Relaxed structures from a DFT study of gaseous PH2(SMe); name: (methanethiolato)phosphine

They can include metastable forms and fragments. An ion may have rearranged or come apart. Learned potentials proposed many of the starting structures.

The neutral form of PH2(SMe) (1 C, 5 H, 1 P and 1 S atoms, singlet), relaxed in ωB97X-D3(BJ):
8
pbc="F F F"
P -0.098 1.127 1.58
H 0.773 1.755 0.655
H 0.806 0.071 1.858
C -0.197 -0.65 -0.904
S -1.356 0.141 0.235
H 0.415 0.099 -1.408
H -0.786 -1.191 -1.646
H 0.443 -1.353 -0.37

The cation of PH2(SMe) (1 C, 5 H, 1 P and 1 S atoms, charge +1, doublet), relaxed in ωB97X-D3(BJ):
8
pbc="F F F"
P 0.82 1.065 1.047
H 1.886 0.285 0.557
H 0.952 1.076 2.446
C -0.7 -0.526 -0.959
S -0.878 0.011 0.759
H -0.758 0.342 -1.615
H -1.553 -1.181 -1.142
H 0.232 -1.072 -1.095

The anion of PH2(SMe) (1 C, 5 H, 1 P and 1 S atoms, charge -1, doublet), relaxed in ωB97X-D3(BJ):
8
pbc="F F F"
P 0.989 0.527 -1.593
H 1.168 -0.573 -2.471
H 2.231 0.307 -0.94
C -0.928 0.044 1.069
S -0.199 -1.305 0.103
H -1.608 -0.357 1.828
H -0.159 0.632 1.58
H -1.493 0.725 0.424

The neutral form of PH(SMe) (1 C, 4 H, 1 P and 1 S atoms, doublet), relaxed in ωB97X-D3(BJ):
7
pbc="F F F"
P -1.158 0.176 1.536
H -2.272 1.055 1.541
C 0.802 -0.333 -0.625
S -0.66 0.705 -0.392
H 1.177 -0.141 -1.63
H 1.571 -0.075 0.103
H 0.539 -1.387 -0.533

The cation of PH(SMe) (1 C, 4 H, 1 P and 1 S atoms, charge +1, singlet), relaxed in ωB97X-D3(BJ):
7
pbc="F F F"
P -1.554 -0.055 1.138
H -2.301 1.119 1.424
C 0.864 -0.332 -0.554
S -0.299 0.926 0.016
H 0.823 -0.327 -1.644
H 1.854 -0.017 -0.223
H 0.612 -1.314 -0.157

The anion of PH(SMe) (1 C, 4 H, 1 P and 1 S atoms, charge -1, singlet), relaxed in ωB97X-D3(BJ):
7
pbc="F F F"
P -0.941 0.868 1.73
H -1.858 -0.233 1.731
C 0.664 -0.221 -0.719
S -0.669 0.966 -0.367
H 0.953 -0.134 -1.774
H 1.524 -0.006 -0.082
H 0.328 -1.241 -0.52
